Relaxed structures: Fe(110) on TiO2-ended SrTiO3(001) (cubic perovskite structure)

The metal film is strained to fit the substrate, and the learned potential PET-MAD placed it. DFT then relaxed the substrate's upper half and the film's two nearest planes, with the rest of the film rigid.

The interface (32 Fe, 27 O, 9 Sr and 9 Ti atoms), relaxed in r2SCAN+rVV10:
77
Lattice="3.8971 3.8971 0 -7.7941 3.8971 0 0 0 28.5099" pbc="T T F"
O -1.949 1.948 5.5
O 1.948 1.949 5.5
O -1.949 5.846 5.5
Sr 0.001 0.001 5.688
Sr -3.896 3.898 5.688
Sr 0.001 3.898 5.688
O -3.897 1.949 7.446
Ti -1.947 1.949 7.401
O 0 1.949 7.446
Ti 1.95 1.949 7.401
O -5.844 3.897 7.447
O -1.947 3.897 7.447
O 1.95 3.897 7.447
O -3.897 5.846 7.446
Ti -1.947 5.846 7.401
Sr 0 0 9.417
O -1.949 1.948 9.417
O 1.949 1.949 9.417
Sr -3.897 3.897 9.417
Sr 0 3.897 9.417
O -1.949 5.846 9.417
Ti -1.952 1.945 11.311
Ti 1.94 1.949 11.315
O -0.005 1.937 11.363
O -3.904 1.957 11.396
O -5.847 3.895 11.396
O -1.947 3.898 11.366
O 1.93 3.898 11.365
Ti -1.96 5.839 11.359
O -3.903 5.851 11.369
O -1.937 1.966 13.301
O 1.949 1.968 13.305
Sr -3.93 3.886 13.334
Sr -0.046 3.932 13.276
Sr -3.87 7.756 13.279
O -1.992 5.808 13.385
Ti -1.946 1.941 15.167
Ti 1.919 1.977 15.181
O 0.059 2.319 15.339
O -6.052 3.903 15.343
O 2.302 3.979 15.325
O -0.004 5.645 15.344
O -2.135 3.813 15.409
O -3.996 5.686 15.409
Ti -2.028 5.781 15.414
Fe -6.521 4.078 17.296
Fe 0.188 5.153 17.298
Fe -1.265 0.644 17.352
Fe 0.667 2.621 17.389
Fe -1.701 3.287 17.42
Fe -4.108 3.673 17.436
Fe -4.491 6.071 17.41
Fe -2.117 5.665 17.809
Fe -0.263 1.724 19.445
Fe -2.672 2.198 19.439
Fe 1.696 3.671 19.45
Fe -5.63 5.161 19.441
Fe -0.72 4.161 19.5
Fe -3.663 7.103 19.491
Fe -5.079 2.756 19.575
Fe -3.196 4.631 19.554
Fe -1.231 0.77 21.53
Fe 0.717 2.718 21.53
Fe -1.718 3.206 21.53
Fe -4.154 3.693 21.53
Fe -6.59 4.18 21.53
Fe 0.23 5.154 21.53
Fe -2.206 5.641 21.53
Fe -4.641 6.128 21.53
Fe -0.257 1.744 23.548
Fe -2.693 2.231 23.548
Fe -5.128 2.718 23.548
Fe 1.691 3.693 23.548
Fe -0.744 4.18 23.548
Fe -3.18 4.667 23.548
Fe -5.616 5.154 23.548
Fe -3.667 7.103 23.548

The substrate's slab alone (27 O, 9 Sr and 9 Ti atoms), relaxed in r2SCAN+rVV10:
45
Lattice="3.8971 3.8971 0 -7.7941 3.8971 0 0 0 28.5099" pbc="T T F"
O -1.949 1.948 5.5
O 1.948 1.949 5.5
O -1.949 5.846 5.5
Sr 0.001 0.001 5.688
Sr -3.896 3.898 5.688
Sr 0.001 3.898 5.688
O -3.897 1.949 7.446
Ti -1.947 1.949 7.401
O 0 1.949 7.446
Ti 1.95 1.949 7.401
O -5.844 3.897 7.447
O -1.947 3.897 7.447
O 1.95 3.897 7.447
O -3.897 5.846 7.446
Ti -1.947 5.846 7.401
Sr 0 0 9.417
O -1.949 1.948 9.417
O 1.949 1.949 9.417
Sr -3.897 3.897 9.417
Sr 0 3.897 9.417
O -1.949 5.846 9.417
Ti -1.97 1.928 11.331
Ti 1.926 1.929 11.331
Ti -1.97 5.827 11.329
O -3.886 1.96 11.352
O 0.011 1.96 11.352
O -5.832 3.907 11.351
O -1.935 3.907 11.354
O 1.962 3.906 11.351
O -3.886 5.857 11.353
O -1.932 1.958 13.316
O 1.96 1.963 13.316
O -1.932 5.862 13.316
Sr -3.915 3.882 13.422
Sr -0.022 3.88 13.421
Sr 3.878 3.877 13.421
Ti -1.991 1.908 15.153
Ti 1.903 1.908 15.153
O -3.856 1.98 15.247
O 0.044 1.989 15.25
O -5.809 3.937 15.247
O -1.912 3.934 15.237
O 1.993 3.938 15.249
Ti -1.991 5.807 15.153
O -3.855 5.879 15.237

The substrate's slab alone (27 O, 9 Sr and 9 Ti atoms), relaxed in r2SCAN+rVV10:
45
Lattice="3.8971 3.8971 0 -7.7941 3.8971 0 0 0 28.5099" pbc="T T F"
O -1.949 1.948 5.5
O 1.948 1.949 5.5
O -1.949 5.846 5.5
Sr 0.001 0.001 5.688
Sr -3.896 3.898 5.688
Sr 0.001 3.898 5.688
O -3.897 1.949 7.446
Ti -1.947 1.949 7.401
O 0 1.949 7.446
Ti 1.95 1.949 7.401
O -5.844 3.897 7.447
O -1.947 3.897 7.447
O 1.95 3.897 7.447
O -3.897 5.846 7.446
Ti -1.947 5.846 7.401
Sr 0 0 9.417
O -1.949 1.948 9.417
O 1.949 1.949 9.417
Sr -3.897 3.897 9.417
Sr 0 3.897 9.417
O -1.949 5.846 9.417
Ti -1.935 1.935 11.333
Ti -5.832 5.833 11.333
Ti -1.935 5.833 11.333
O -3.904 1.956 11.353
O -0.007 1.957 11.353
O -5.854 3.903 11.353
O -1.957 3.903 11.353
O 1.94 3.903 11.353
O -3.904 5.854 11.353
O -1.961 1.961 13.315
O 1.936 1.961 13.315
O -1.961 5.858 13.315
Sr -3.88 3.88 13.422
Sr 0.017 3.88 13.422
Sr -3.88 7.777 13.422
Ti -1.9 1.9 15.152
O -3.938 1.986 15.244
O -0.041 1.986 15.244
O -5.883 3.938 15.244
O -1.986 3.938 15.244
O 1.911 3.938 15.244
Ti -5.797 5.797 15.152
Ti -1.9 5.797 15.152
O -3.938 5.883 15.244

The strained film alone (32 Fe atoms), relaxed in r2SCAN+rVV10:
32
Lattice="3.8971 3.8971 0 -7.7941 3.8971 0 0 0 28.5099" pbc="T T F"
Fe -0.844 0.797 17.497
Fe 1.105 2.746 17.497
Fe -1.331 3.233 17.497
Fe -3.767 3.72 17.497
Fe -6.202 4.207 17.497
Fe 0.618 5.181 17.497
Fe -1.818 5.669 17.497
Fe -4.254 6.156 17.497
Fe 0.127 1.775 19.526
Fe -2.309 2.262 19.526
Fe -4.744 2.749 19.526
Fe 2.076 3.723 19.526
Fe -0.36 4.21 19.526
Fe -2.796 4.697 19.526
Fe -5.231 5.185 19.526
Fe -3.283 7.133 19.526
Fe -0.836 0.789 21.573
Fe 1.113 2.737 21.573
Fe -1.323 3.224 21.573
Fe -3.758 3.711 21.573
Fe -6.194 4.199 21.573
Fe 0.626 5.173 21.573
Fe -1.81 5.66 21.573
Fe -4.245 6.147 21.573
Fe 0.139 1.763 23.591
Fe -2.297 2.25 23.591
Fe -4.733 2.737 23.591
Fe 2.087 3.711 23.591
Fe -0.348 4.199 23.591
Fe -2.784 4.686 23.591
Fe -5.22 5.173 23.591
Fe -3.271 7.121 23.591
